Relaxed structures from a DFT study of an O vacancy holding one H in amorphous In-Ga oxide (In:Ga = 3:1)

They can include metastable forms and reference structures, such as a clean host or a free molecule. Learned potentials proposed many of the starting structures, and made any amorphous part.

A periodic cell (Ga18HIn54O107, charge -1), relaxed in HSE06:
180
Lattice="13.272 0 0 0 13.272 0 0 0 13.272" pbc="T T T"
O 8.762 7.413 0.096
O 7.915 12.893 0.127
O 8.643 4.84 0.167
O 5.075 12.936 0.283
O 3.32 2.377 0.447
O 3.755 5.237 0.404
O 9.079 9.945 0.381
O 11.556 2.71 0.488
O 1.164 7.104 0.533
O 3.238 10.391 0.568
In 12.216 0.428 0.82
O 6.034 7.272 0.766
Ga 12.833 10.686 0.949
Ga 7.537 6.113 1.107
In 9.555 11.816 1.074
In 12.719 4.289 1.184
O 6.043 10.428 1.197
In 12.558 7.652 1.323
In 6.634 0.845 1.391
In 9.698 2.628 1.425
In 4.797 3.622 1.355
O 11.371 5.859 1.408
O 1.506 4.114 1.492
In 1.712 1.951 1.662
Ga 9.168 8.594 1.674
O 6.539 4.688 1.8
In 4.277 11.674 1.894
In 2.338 6.007 2.023
O 11.484 11.408 1.955
In 5.175 8.69 2.081
O 0.226 9.455 2.162
O 10.913 8.532 2.276
O 10.766 0.978 2.394
O 0.32 0.615 2.454
O 8.144 1.726 2.524
O 8.614 6.801 2.578
O 5.516 2.262 2.698
O 3.275 7.803 2.744
Ga 10.118 5.713 2.765
O 9.403 4.061 2.906
O 8.673 12.001 2.911
O 5.808 12.843 2.942
O 7.996 9.225 3.019
O 12.461 3.691 3.143
O 0.546 6.612 3.182
O 2.792 2.176 3.373
In 7.281 3.54 3.417
In 6.912 11.027 3.388
O 3.044 12.651 3.43
O 3.698 5.12 3.568
O 5.976 7.52 3.626
O 4.836 10.318 3.55
In 11.604 10.129 3.655
In 12.159 1.773 3.767
In 1.431 8.515 3.826
In 9.165 0.391 3.999
In 4.492 1.006 3.999
Ga 7.714 7.789 4.196
In 1.084 12.793 4.214
Ga 3.097 3.611 4.452
In 12.874 5.149 4.514
O 10.815 6.044 4.478
In 4.326 6.898 4.6
O 1.82 10.388 4.596
O 12.542 11.832 4.707
O 12.935 9.037 5.023
O 10.772 1.099 5.145
O 0.419 1.284 5.072
O 10.271 9.325 5.061
In 3.642 11.309 5.103
O 1.542 4.242 5.249
O 7.703 1.1 5.277
O 7.968 6.211 5.283
O 4.218 2.628 5.545
O 2.569 7.521 5.542
O 7.098 11.133 5.606
Ga 9.547 5.356 5.721
O 9.707 12.044 5.668
O 4.675 13.118 5.777
O 7.828 8.724 5.862
In 7.004 3.055 6.049
O 12.112 3.673 6.016
In 11.45 7.856 5.968
Ga 8.978 10.34 5.987
Ga 0.422 10.535 6.093
Ga 11.411 12.63 6.116
O 9.068 3.703 6.187
O 13.036 6.379 6.267
O 1.58 12.12 6.309
In 6.738 13.045 6.415
In 0.619 2.665 6.532
O 5.356 7.445 6.46
O 4.259 10.139 6.647
In 1.809 5.824 6.669
H 3.709 5.31 6.772
Ga 6.922 6.51 6.809
In 6.192 9.487 6.848
In 10.497 2.357 6.854
O 10.349 6.276 7.128
O 12.19 11.183 7.162
O 6.394 4.762 7.255
In 4.051 1.48 7.352
In 3.034 8.707 7.406
O 11.706 0.631 7.521
O 6.182 1.73 7.52
O 1.141 9.586 7.593
O 1.863 1.605 7.798
In 12.156 5.1 7.801
O 0.91 4.305 7.93
O 9.215 10.201 7.879
Ga 4.722 4.738 7.987
O 11.376 8.549 7.985
In 1.537 12.838 8.193
O 1.979 7.067 8.295
O 9.152 1.708 8.399
O 7.662 7.163 8.359
Ga 11.104 10.37 8.41
O 7.03 12.618 8.417
O 3.9 3.239 8.523
O 11.087 3.56 8.519
O 3.622 12.971 8.503
O 6.187 10.21 8.84
In 9.721 7.343 8.886
In 0.197 8.222 8.893
In 10.611 0.428 9.287
O 3.899 8.639 9.346
In 7.268 1.361 9.368
In 2.008 3.275 9.424
O 4.883 5.89 9.386
O 12.322 6.475 9.374
In 8.395 11.363 9.465
In 5.196 12.128 9.451
O 10.547 11.665 9.616
In 9.678 3.545 9.95
O 0.592 12.647 10.002
In 6.853 6.168 10.092
In 3.095 6.819 10.104
O 12.385 9.689 10.068
Ga 5.384 9.232 10.209
O 0.322 2.297 10.271
O 7.66 3.262 10.308
O 8.974 5.873 10.342
O 8.599 0.04 10.495
O 5.713 0.533 10.606
O 2.089 5.039 10.706
O 9.843 8.598 10.665
O 1.123 7.66 10.838
O 10.646 1.674 10.928
O 6.521 8.062 11.04
O 2.908 2.384 11.167
In 13.235 5.932 11.154
O 7.606 10.687 11.246
O 4.865 10.832 11.218
In 1.371 0.84 11.347
O 11.068 4.472 11.285
In 0.083 11.098 11.269
Ga 11.507 8.734 11.438
O 1.934 10.21 11.465
In 12.222 2.793 11.735
O 6.161 5.326 11.922
O 2.978 12.96 11.85
O 3.791 7.543 12.008
In 8.222 8.886 11.997
Ga 9.263 0.624 12.092
In 4.447 1.216 12.128
Ga 3.269 11.22 12.197
In 7.336 3.596 12.342
In 9.983 5.933 12.29
O 11.755 7.104 12.273
O 0.232 4.414 12.492
In 2.327 3.958 12.556
In 2.025 8.509 12.605
In 6.46 11.553 12.716
Ga 4.983 6.423 12.803
O 12.456 9.599 12.766
O 8.752 2.165 12.915
O 10.613 12.976 12.966
O 0.513 1.573 13.098
O 5.903 2.389 13.184
O 0.133 12.072 13.159

A periodic cell (Ga18In54O108), relaxed in r2SCAN:
180
Lattice="13.272 0 0 0 13.272 0 0 0 13.272" pbc="T T T"
O 8.696 7.25 0.156
O 11.435 2.739 0.326
O 8.62 4.647 0.263
O 9.335 9.683 0.323
O 7.897 12.664 0.326
O 5.014 12.841 0.311
O 3.802 5.163 0.403
O 1.129 7.005 0.403
O 3.325 2.361 0.455
O 3.04 10.388 0.623
In 12.231 0.315 0.847
O 6.044 7.003 0.915
In 9.654 11.594 0.896
Ga 13.044 10.63 1.004
In 12.676 4.238 1.064
O 5.884 10.189 1.066
In 6.604 0.737 1.347
In 9.635 2.574 1.305
O 1.481 4.078 1.32
Ga 7.552 5.925 1.298
In 12.556 7.622 1.277
O 11.314 5.795 1.393
In 4.805 3.634 1.528
In 1.667 1.929 1.625
Ga 9.204 8.405 1.699
O 11.648 11.427 1.905
In 2.339 5.919 1.968
In 4.387 11.488 1.956
O 6.623 4.542 2.208
In 5.262 8.492 2.226
O 10.784 0.979 2.343
O 10.95 8.455 2.341
O 0.304 9.372 2.255
O 0.248 0.656 2.537
O 8.189 1.492 2.554
O 3.272 7.669 2.639
O 5.527 2.137 2.719
O 8.663 6.648 2.682
Ga 10.149 5.564 2.832
O 7.778 8.999 2.796
O 9.5 3.852 2.944
O 9.052 11.498 2.88
O 12.6 3.641 3.03
O 6.018 12.7 2.991
O 0.542 6.476 3.168
O 2.531 1.808 3.502
O 3.617 4.719 3.474
In 7.102 10.91 3.547
O 3.26 12.466 3.515
In 7.49 3.2 3.576
In 11.73 10.076 3.615
O 5.043 10.207 3.64
In 9.265 0.077 3.679
In 12.002 1.867 3.847
O 5.932 7.24 3.769
In 1.565 8.237 3.887
In 4.687 0.907 4.114
In 1.323 13.043 4.161
Ga 7.581 7.888 4.287
Ga 2.823 3.347 4.49
In 12.831 5.043 4.539
O 10.784 6.017 4.549
O 12.908 11.621 4.709
In 4.505 6.292 4.845
O 13.065 8.975 5.046
O 10.225 9.319 4.99
O 2.321 9.774 5.013
O 10.538 0.817 5.129
O 6.839 1.935 5.155
In 3.887 11.209 5.237
O 8.122 12.1 5.235
O 13.262 0.908 5.316
O 1.332 3.993 5.378
O 7.481 9.508 5.415
O 3.975 2.406 5.559
O 11.844 3.329 5.631
O 8.794 3.865 5.623
O 7.944 6.615 5.598
O 2.666 6.949 5.567
Ga 9.443 5.566 5.822
In 11.511 7.904 5.938
Ga 0.795 10.492 5.937
O 4.978 13.107 5.939
Ga 9.122 10.519 5.963
O 2.018 12.162 6.049
Ga 11.932 12.866 6.053
O 12.917 6.247 6.33
In 7.071 0.178 6.383
O 5.519 4.912 6.359
O 10.572 11.617 6.5
In 10.171 2.354 6.645
O 5.295 7.551 6.601
In 0.18 2.453 6.752
In 7.05 3.312 6.764
In 1.684 5.535 6.88
O 4.534 10.217 6.909
Ga 6.712 6.382 7.044
O 10.223 6.575 7.224
In 3.252 8.56 7.191
In 3.843 1.289 7.288
In 6.413 9.344 7.277
O 12.93 11.761 7.413
O 11.769 1.068 7.498
O 8.292 1.718 7.546
O 1.388 9.72 7.615
O 11.447 8.952 7.828
O 8.739 10.047 7.828
O 1.733 1.492 7.855
O 2.969 4.102 7.866
In 11.898 5.341 8.018
Ga 11.365 10.8 8.022
O 5.451 2.557 8.115
O 10.492 3.84 8.1
O 0.333 4.14 8.057
Ga 4.74 4.337 8.051
O 7.489 4.957 8.107
In 1.508 12.547 8.101
O 1.999 7.075 8.238
O 7.384 7.652 8.338
O 6.885 12.767 8.332
O 3.493 12.901 8.57
In 9.475 8.079 8.665
In 0.368 8.396 8.915
O 6.264 10.332 9.149
O 4.89 5.681 9.275
O 4.068 8.52 9.282
In 11.746 0.352 9.436
In 1.747 3.283 9.404
O 10.615 11.817 9.353
In 5.138 12.102 9.442
In 7.164 1.337 9.479
In 9.161 4.346 9.535
O 12.411 6.71 9.453
In 8.428 11.445 9.491
In 3.149 6.781 10.039
O 0.374 12.681 10.03
In 6.726 6.274 10.068
O 12.479 9.709 10.137
O 0.057 2.131 10.188
O 7.683 3.157 10.313
O 8.795 6.248 10.416
Ga 5.319 9.254 10.369
O 8.396 0.002 10.526
O 5.556 0.55 10.609
O 9.865 8.784 10.624
O 2.05 5.051 10.694
O 10.697 1.443 10.787
O 1.294 7.762 10.837
O 10.732 4.505 11
O 2.778 2.405 11.069
O 6.437 8.06 11.204
In 0.094 6.131 11.253
O 4.838 10.854 11.328
In 1.272 0.857 11.39
Ga 11.524 8.757 11.431
O 2.062 10.231 11.393
O 7.803 10.68 11.358
In 0.182 11.036 11.358
In 11.927 2.917 11.558
O 2.901 13 11.848
Ga 9.421 0.588 11.898
O 6.154 5.238 11.875
O 3.844 7.476 12.003
In 8.254 8.779 12.008
In 4.383 1.205 12.201
In 7.327 3.497 12.313
O 0.075 4.374 12.316
In 9.923 5.889 12.338
O 11.691 7.106 12.288
Ga 3.256 11.291 12.301
In 2.314 3.962 12.533
In 2.156 8.553 12.681
In 6.463 11.437 12.732
Ga 5.038 6.361 12.81
O 12.578 9.505 12.846
O 8.662 1.939 12.876
O 10.667 12.874 12.87
O 0.461 1.566 13.154
O 0.283 12.046 13.205
O 5.889 2.37 13.261

A periodic cell (Ga18HIn54O107, charge +1), relaxed in r2SCAN:
180
Lattice="13.272 0 0 0 13.272 0 0 0 13.272" pbc="T T T"
O 8.628 7.346 0.073
O 5.884 2.352 0.152
O 9.287 9.838 0.24
O 5.206 12.883 0.228
O 8.559 4.756 0.312
O 3.285 2.279 0.409
O 3.676 5.182 0.402
O 11.454 2.736 0.515
O 1.142 6.992 0.534
O 3.575 10.408 0.731
O 5.853 7.263 0.815
In 12.148 0.562 0.858
Ga 12.72 10.688 1.007
In 9.533 11.759 0.978
Ga 7.396 6.145 1.126
In 12.774 4.189 1.249
In 12.535 7.583 1.248
O 6.438 10.315 1.193
In 6.975 0.776 1.262
O 11.333 5.758 1.256
In 4.742 3.637 1.44
In 9.644 2.856 1.524
Ga 9.101 8.61 1.62
O 1.549 3.967 1.672
In 4.951 8.969 1.865
In 4.172 12.123 1.929
In 2.018 1.807 1.991
O 6.425 4.745 1.99
O 11.324 11.317 2.034
In 2.319 5.981 2.073
O 0.008 9.424 2.246
O 10.791 8.144 2.324
O 0.214 0.784 2.451
O 10.637 1.104 2.475
O 7.989 2.044 2.639
O 8.431 6.91 2.582
O 8.36 12.371 2.614
Ga 10.198 6.119 2.707
O 3.224 7.921 2.669
O 5.739 0.077 2.849
O 2.793 0.027 2.957
O 3.786 2.68 3.039
O 9.443 4.41 2.97
O 12.307 3.743 3.182
O 0.535 6.668 3.153
O 8.334 9.418 3.165
In 6.94 11.023 3.289
O 4.848 10.714 3.396
In 7.523 3.92 3.594
O 3.77 5.362 3.631
O 5.937 8.069 3.721
In 11.571 10.06 3.71
In 1.451 8.664 3.758
In 12.123 1.835 3.876
O 2.008 10.715 3.917
In 9.092 0.479 3.977
In 1.032 12.665 4.026
Ga 7.732 7.914 4.182
In 5.042 1.367 4.312
Ga 3.385 3.793 4.524
In 12.976 5.157 4.495
O 10.919 6.186 4.452
In 4.3 7.18 4.505
O 5.976 3.262 4.776
O 12.499 11.776 4.769
O 0.468 1.152 5.016
O 1.615 4.248 5.049
O 7.926 6.114 5.145
O 13.099 9.107 5.131
In 3.632 11.345 5.089
O 10.706 1.065 5.196
O 10.377 9.245 5.174
O 7.541 1.035 5.282
Ga 9.638 5.337 5.533
O 2.567 7.694 5.525
O 9.684 11.964 5.453
O 3.474 2.323 5.641
O 9.061 3.623 5.649
O 7.12 11.052 5.562
O 4.688 13.058 5.736
O 12.216 3.527 5.97
In 11.576 7.756 5.999
O 7.908 8.631 5.956
Ga 9.04 10.287 6.018
Ga 11.294 12.648 6.109
Ga 0.229 10.605 6.21
O 1.652 11.897 6.202
In 0.955 2.582 6.348
O 13.166 6.315 6.274
O 4.261 9.9 6.385
In 7.236 2.855 6.544
In 6.724 12.899 6.492
In 2.11 5.723 6.646
O 5.498 7.332 6.616
Ga 7.136 6.323 6.827
In 6.237 9.504 6.837
In 10.466 2.378 6.868
O 10.38 6.121 7.054
O 6.377 4.67 7.294
O 12.141 11.316 7.278
H 5.029 7.065 7.437
In 2.859 8.833 7.436
O 11.525 0.638 7.538
In 3.917 1.291 7.463
O 5.994 1.485 7.588
In 12.277 4.945 7.697
O 1.006 4.155 7.84
Ga 4.536 4.674 7.786
O 1.061 9.816 7.807
O 1.763 1.341 7.901
O 9.318 10.403 7.914
O 11.407 8.555 7.974
O 8.652 2.283 8.089
O 1.832 7.095 8.217
In 1.567 12.495 8.188
O 7.821 6.944 8.384
O 3.872 3.144 8.528
O 11.081 3.515 8.522
Ga 11.139 10.379 8.541
O 7.073 12.514 8.48
O 3.613 12.661 8.491
O 6.008 10.092 8.799
In 0.101 8.155 8.895
In 9.905 7.077 8.96
O 4.858 5.897 9.189
O 12.137 6.369 9.3
O 3.769 8.549 9.316
In 7.168 1.361 9.421
In 1.932 3.082 9.394
In 11.734 0.426 9.544
In 5.256 12.001 9.518
In 8.648 11.587 9.571
O 10.791 11.776 9.79
In 9.604 3.549 9.911
In 3.004 6.643 9.98
O 0.424 12.544 9.99
In 6.824 5.983 10.071
O 12.351 9.618 10.139
O 0.084 1.967 10.179
Ga 5.286 9.075 10.178
O 7.58 3.24 10.415
O 8.5 0.171 10.506
O 8.963 5.715 10.456
O 5.59 0.509 10.604
O 1.978 4.88 10.644
O 9.829 8.521 10.599
O 1.006 7.49 10.767
O 10.614 1.669 10.862
O 6.467 7.929 10.981
O 2.782 2.23 11.143
In 13.059 5.781 11.105
O 7.636 10.636 11.137
O 11.117 4.458 11.284
O 4.862 10.673 11.258
In 1.329 0.687 11.43
In 0.026 11.011 11.384
Ga 11.411 8.708 11.504
O 1.9 10.134 11.649
In 12.2 2.747 11.79
O 3.734 7.438 11.88
In 8.182 8.797 11.883
Ga 9.333 0.661 12.037
O 6.085 5.244 11.959
O 2.94 12.817 11.97
In 4.408 1.135 12.196
O 11.712 7.065 12.267
Ga 3.327 11.079 12.305
In 7.285 3.53 12.432
In 9.982 5.817 12.447
O 0.235 4.366 12.549
In 1.918 8.278 12.467
In 2.271 3.836 12.577
In 6.486 11.42 12.68
Ga 4.899 6.378 12.793
O 12.415 9.514 12.858
O 10.666 12.985 12.944
O 0.394 1.588 13.01
O 8.663 2.041 13.085
O 0.089 12.05 13.245
O 7.994 12.779 13.193

A periodic cell (Ga18HIn54O107, charge +1), relaxed in HSE06:
180
Lattice="13.272 0 0 0 13.272 0 0 0 13.272" pbc="T T T"
O 5.874 2.357 0.132
O 8.617 7.364 0.068
O 5.198 12.877 0.207
O 8.531 4.784 0.272
O 9.264 9.851 0.26
O 3.272 2.272 0.396
O 3.668 5.167 0.406
O 11.472 2.713 0.514
O 1.139 7.006 0.56
In 12.161 0.533 0.846
O 5.831 7.248 0.821
O 3.603 10.441 0.754
Ga 12.678 10.642 1.015
In 9.514 11.761 0.998
Ga 7.384 6.141 1.122
In 6.96 0.795 1.246
In 12.772 4.171 1.242
O 6.425 10.312 1.201
O 11.369 5.74 1.27
In 12.545 7.564 1.308
In 4.73 3.624 1.424
In 9.671 2.798 1.512
O 1.54 3.97 1.648
Ga 9.103 8.59 1.612
In 4.946 8.973 1.872
In 4.2 12.142 1.938
In 2.019 1.805 1.982
O 6.418 4.712 1.969
O 11.296 11.277 2.049
In 2.307 5.985 2.079
O 10.771 8.088 2.305
O 13.257 9.422 2.291
O 0.231 0.772 2.43
O 10.662 1.071 2.477
O 8.027 1.998 2.617
O 8.415 6.876 2.58
O 8.354 12.342 2.645
Ga 10.194 6.101 2.694
O 3.215 7.934 2.679
O 5.708 0.16 2.813
O 2.796 0.03 2.944
O 9.449 4.376 2.911
O 3.748 2.712 3.026
O 12.351 3.718 3.188
O 0.543 6.668 3.174
O 8.323 9.378 3.158
In 6.962 10.978 3.301
O 4.876 10.747 3.408
In 7.55 3.869 3.534
O 3.726 5.377 3.65
O 5.917 8.063 3.727
In 1.451 8.677 3.78
In 11.59 10.114 3.765
In 12.143 1.811 3.853
In 9.123 0.443 3.984
O 2.023 10.725 3.966
In 1.064 12.678 4.042
Ga 7.716 7.894 4.183
In 4.998 1.392 4.294
O 10.911 6.163 4.446
Ga 3.319 3.803 4.514
In 12.959 5.154 4.498
In 4.281 7.185 4.505
O 6.053 3.207 4.734
O 12.537 11.806 4.778
O 0.515 1.191 4.983
O 1.581 4.239 5.083
In 3.659 11.344 5.103
O 10.738 1.064 5.191
O 7.938 6.148 5.17
O 13.107 9.129 5.152
O 10.391 9.235 5.173
O 7.655 1.017 5.34
O 9.743 11.928 5.41
O 2.57 7.707 5.535
O 3.545 2.358 5.63
Ga 9.634 5.362 5.553
O 7.125 11.08 5.571
O 9.078 3.648 5.66
O 4.697 13.07 5.713
O 7.893 8.671 5.941
O 12.201 3.536 5.99
In 11.586 7.765 6.01
Ga 9.047 10.287 6.015
Ga 11.313 12.654 6.11
Ga 0.254 10.61 6.245
O 1.658 11.906 6.246
O 13.152 6.314 6.27
In 0.879 2.597 6.377
O 4.259 9.905 6.404
In 7.255 2.851 6.521
In 6.717 12.924 6.487
O 5.499 7.345 6.62
In 2.107 5.72 6.668
Ga 7.113 6.313 6.832
In 6.238 9.527 6.835
In 10.453 2.378 6.862
O 10.387 6.156 7.059
O 6.353 4.658 7.241
O 12.139 11.314 7.273
H 5.024 7.076 7.43
In 2.86 8.825 7.445
O 11.529 0.647 7.539
In 3.929 1.339 7.457
O 6.001 1.5 7.576
In 12.261 4.958 7.7
Ga 4.532 4.69 7.774
O 1.06 9.779 7.81
O 1.77 1.378 7.88
O 0.979 4.164 7.86
O 9.313 10.425 7.908
O 11.412 8.563 7.991
O 8.648 2.285 8.083
O 1.83 7.095 8.23
In 1.596 12.556 8.197
O 7.822 6.927 8.378
O 3.862 3.166 8.525
O 11.044 3.542 8.501
Ga 11.132 10.385 8.531
O 7.069 12.53 8.475
O 3.63 12.717 8.489
O 5.987 10.124 8.787
In 0.099 8.151 8.906
In 9.899 7.076 8.965
O 4.873 5.908 9.176
O 12.134 6.366 9.304
O 3.775 8.545 9.32
In 7.175 1.366 9.412
In 1.938 3.105 9.395
In 11.738 0.411 9.536
In 5.257 12.034 9.517
In 8.639 11.603 9.568
O 10.78 11.781 9.769
In 9.604 3.541 9.911
In 3.017 6.636 9.971
O 0.441 12.529 9.986
In 6.818 6.038 10.082
O 0.084 1.96 10.163
Ga 5.286 9.108 10.169
O 12.366 9.621 10.166
O 7.609 3.21 10.431
O 8.953 5.724 10.446
O 8.483 0.17 10.518
O 5.578 0.539 10.586
O 9.841 8.515 10.606
O 1.999 4.882 10.65
O 0.988 7.467 10.769
O 10.627 1.639 10.854
O 6.48 7.973 10.969
O 2.773 2.236 11.138
In 13.037 5.767 11.106
O 7.645 10.652 11.147
O 11.091 4.427 11.291
O 4.864 10.697 11.253
In 1.333 0.696 11.4
In 0.061 10.991 11.396
Ga 11.431 8.681 11.506
O 1.914 10.117 11.703
In 12.194 2.728 11.78
O 6.074 5.252 11.938
O 3.713 7.405 11.881
In 8.201 8.818 11.882
Ga 9.328 0.662 12.039
O 2.925 12.814 11.956
In 4.397 1.126 12.184
O 11.688 7.026 12.242
Ga 3.34 11.087 12.326
In 7.277 3.537 12.424
In 9.956 5.817 12.42
O 0.23 4.342 12.526
In 1.902 8.242 12.451
In 2.267 3.838 12.57
In 6.492 11.415 12.696
Ga 4.885 6.361 12.798
O 12.427 9.453 12.88
O 0.363 1.542 12.969
O 10.636 12.989 12.979
O 8.666 2.054 13.074
O 0.04 12 13.25
O 7.978 12.785 13.22

A periodic cell (Ga18HIn54O107, charge +1), relaxed in r2SCAN:
180
Lattice="13.272 0 0 0 13.272 0 0 0 13.272" pbc="T T T"
O 5.888 2.335 0.147
O 8.637 7.321 0.066
O 9.278 9.818 0.243
O 5.219 12.862 0.197
O 8.598 4.722 0.329
O 3.299 2.298 0.38
O 3.681 5.16 0.394
O 11.476 2.714 0.525
O 1.15 6.994 0.527
O 3.573 10.373 0.699
In 12.135 0.545 0.839
O 5.859 7.255 0.81
Ga 12.733 10.681 1.011
In 9.534 11.735 0.991
Ga 7.393 6.128 1.104
In 7 0.765 1.235
O 6.425 10.31 1.205
In 12.8 4.176 1.279
O 11.344 5.741 1.271
In 12.55 7.561 1.278
In 9.643 2.857 1.529
In 4.737 3.611 1.454
Ga 9.106 8.588 1.624
O 1.569 3.935 1.764
In 1.966 1.738 1.875
In 4.945 8.944 1.865
In 4.172 12.103 1.895
O 6.427 4.726 1.983
O 11.331 11.307 2.033
In 2.325 6.005 2.055
O 0.018 9.414 2.247
O 10.799 8.135 2.334
O 0.152 0.766 2.444
O 10.597 1.099 2.469
O 8.434 6.89 2.572
O 8.364 12.352 2.63
O 7.952 2.057 2.655
Ga 10.201 6.105 2.72
O 3.228 7.91 2.68
O 5.747 0.056 2.799
O 2.703 13.242 2.806
O 9.464 4.395 2.981
O 3.82 2.571 3.075
O 0.515 6.657 3.143
O 12.261 3.742 3.194
O 8.36 9.412 3.162
In 6.934 10.992 3.291
O 4.828 10.735 3.397
In 7.546 3.982 3.615
O 3.751 5.353 3.592
O 5.946 8.085 3.647
In 11.589 10.042 3.697
In 1.481 8.652 3.773
In 12.104 1.823 3.857
O 1.987 10.714 3.92
In 9.067 0.489 3.974
In 1.008 12.663 3.997
Ga 7.719 7.91 4.173
In 5.32 1.401 4.288
Ga 3.194 3.781 4.339
In 12.934 5.16 4.5
O 10.885 6.197 4.481
In 4.371 7.143 4.565
O 6.022 3.319 4.818
O 12.47 11.794 4.765
O 0.529 1.218 4.942
O 1.541 4.23 5.062
O 7.884 6.114 5.149
O 13.118 9.11 5.134
In 3.616 11.381 5.073
O 7.441 1.024 5.235
O 10.684 1.071 5.191
O 10.414 9.3 5.2
O 2.566 7.686 5.511
Ga 9.584 5.383 5.586
O 7.062 11.032 5.553
O 9.619 12.01 5.554
O 9.03 3.652 5.684
O 4.642 13.167 5.703
O 3.476 2.554 5.763
O 7.95 8.65 5.931
O 12.161 3.535 5.993
In 11.581 7.774 6.003
Ga 9.027 10.284 6.04
Ga 11.281 12.651 6.121
Ga 0.252 10.619 6.184
O 1.639 11.951 6.158
O 13.152 6.311 6.278
In 0.803 2.539 6.427
O 5.436 7.358 6.449
O 4.229 10.011 6.437
In 6.724 12.862 6.496
In 7.201 2.904 6.6
H 3.601 3.128 6.559
In 2.085 5.738 6.645
Ga 6.974 6.392 6.812
In 6.176 9.39 6.784
In 10.437 2.392 6.865
O 10.377 6.151 7.081
O 12.181 11.341 7.287
O 6.338 4.705 7.362
In 2.925 8.783 7.427
O 11.585 0.683 7.515
In 3.916 1.113 7.522
O 5.974 1.46 7.591
In 12.246 4.973 7.726
O 0.96 4.134 7.846
O 1.137 9.886 7.812
O 1.774 1.263 7.896
Ga 4.522 4.838 7.852
O 9.344 10.373 7.937
O 11.452 8.572 7.971
O 8.629 2.247 8.07
O 1.812 7.11 8.226
In 1.549 12.351 8.2
O 3.795 3.162 8.284
O 7.778 6.941 8.371
O 11.055 3.518 8.53
Ga 11.168 10.388 8.536
O 3.601 12.535 8.522
O 7.092 12.497 8.479
O 6.035 10.039 8.767
In 0.122 8.185 8.908
In 9.864 7.102 8.953
O 12.139 6.389 9.324
O 3.761 8.539 9.347
In 7.178 1.334 9.422
In 1.952 3.076 9.361
O 4.815 5.744 9.438
In 11.753 0.443 9.53
In 5.295 11.932 9.515
In 8.669 11.566 9.571
O 10.811 11.8 9.771
In 9.617 3.558 9.947
In 2.981 6.66 10.009
O 0.422 12.549 10.004
In 6.833 5.97 10.079
O 12.355 9.632 10.141
O 0.102 1.978 10.192
Ga 5.31 9.04 10.152
O 7.602 3.207 10.433
O 8.51 0.153 10.509
O 5.565 0.495 10.549
O 8.975 5.709 10.456
O 1.945 4.867 10.619
O 9.84 8.518 10.601
O 1.01 7.502 10.792
O 10.636 1.665 10.88
O 6.474 7.91 10.995
O 2.829 2.232 11.095
In 13.071 5.783 11.12
O 7.643 10.619 11.127
O 11.143 4.456 11.305
O 4.881 10.647 11.252
In 1.357 0.695 11.412
In 0.015 11.026 11.4
Ga 11.428 8.697 11.502
O 1.897 10.151 11.63
In 12.229 2.749 11.81
O 3.723 7.427 11.913
In 8.189 8.779 11.883
Ga 9.347 0.639 12.037
O 6.169 5.263 12.03
O 2.95 12.82 11.978
In 4.434 1.121 12.18
O 11.724 7.066 12.287
Ga 3.341 11.074 12.28
In 7.304 3.514 12.451
In 2.305 3.845 12.532
In 10 5.813 12.463
In 1.93 8.312 12.49
O 0.267 4.367 12.584
In 6.497 11.383 12.684
Ga 4.91 6.368 12.791
O 12.418 9.53 12.848
O 10.67 12.949 12.935
O 0.461 1.579 13.042
O 8.664 2.002 13.107
O 8.007 12.745 13.189
O 0.097 12.055 13.263
